Relaxed crystal structures

YOI (P4/nmm), relaxed in r2SCAN+rVV10:
{"group": "P4/nmm", "origin": 2, "cell": {"a": 3.922, "c": 9.196}, "sites": [["O", "2a", 0.75, 0.25, 0], ["Y", "2c", 0.25, 0.25, 0.118], ["I", "2c", 0.25, 0.25, 0.6762]]}

YCI (C2/m), relaxed in PBEsol:
{"group": "C2/m", "cell": {"a": 7.185, "b": 3.841, "c": 10.541, "beta": 93.56}, "sites": [["Y", "4i", 0.6428, 0, 0.1306], ["C", "4i", 0.9227, 0, 0.0312], ["I", "4i", 0.3243, 0, 0.3281]]}

YNiI (P-3m1), relaxed in r2SCAN+rVV10:
{"group": "P-3m1", "cell": {"a": 4.014, "c": 11.359}, "sites": [["Y", "2c", 0, 0, 0.158], ["Ni", "2d", "1/3", "2/3", 0.992], ["I", "2d", "1/3", "2/3", 0.3458]]}

YOsI (P-3m1), relaxed in r2SCAN+rVV10:
{"group": "P-3m1", "cell": {"a": 4.158, "c": 11.639}, "sites": [["Y", "2c", 0, 0, 0.1726], ["Os", "2d", "1/3", "2/3", 0.9874], ["I", "2d", "1/3", "2/3", 0.3512]]}

YFeI (P-3m1), no spin, relaxed in r2SCAN+rVV10:
{"group": "P-3m1", "cell": {"a": 3.889, "c": 11.727}, "sites": [["Y", "2c", 0, 0, 0.1646], ["Fe", "2d", "1/3", "2/3", 0.9941], ["I", "2d", "1/3", "2/3", 0.3493]]}

YTiGe (P4/nmm), relaxed in r2SCAN+rVV10:
{"group": "P4/nmm", "origin": 2, "cell": {"a": 4.031, "c": 7.714}, "sites": [["Ti", "2a", 0.75, 0.25, 0], ["Ge", "2c", 0.25, 0.25, 0.241], ["Y", "2c", 0.25, 0.25, 0.6513]]}

YNI (C2/m), relaxed in r2SCAN+rVV10:
{"group": "C2/m", "cell": {"a": 7.385, "b": 3.728, "c": 10.242, "beta": 93.01}, "sites": [["Y", "4i", 0.6473, 0, 0.1198], ["N", "4i", 0.909, 0, 0.0205], ["I", "4i", 0.3349, 0, 0.3284]]}

YNBr (C2/m), relaxed in r2SCAN+rVV10:
{"group": "C2/m", "cell": {"a": 7.247, "b": 3.59, "c": 9.519, "beta": 94.54}, "sites": [["Y", "4i", 0.645, 0, 0.1318], ["N", "4i", 0.9106, 0, 0.0267], ["Br", "4i", 0.3333, 0, 0.3327]]}

YNI (P21/c), relaxed in r2SCAN+rVV10:
{"group": "P2_1/c", "cell": {"a": 10.463, "b": 3.898, "c": 7.356, "beta": 105.57}, "sites": [["Y", "4e", 0.1238, 0.1136, 0.3984], ["N", "4e", 0.0014, 0.1106, 0.085], ["I", "4e", 0.3277, 0.5855, 0.2824]]}

YNBr (C2/m), relaxed in r2SCAN+rVV10:
{"group": "C2/m", "cell": {"a": 6.177, "b": 4.443, "c": 9.385, "beta": 98.28}, "sites": [["Y", "4i", 0.3207, 0, 0.1384], ["N", "4g", 0, 0.1712, 0], ["Br", "4i", 0.7499, 0, 0.3327]]}
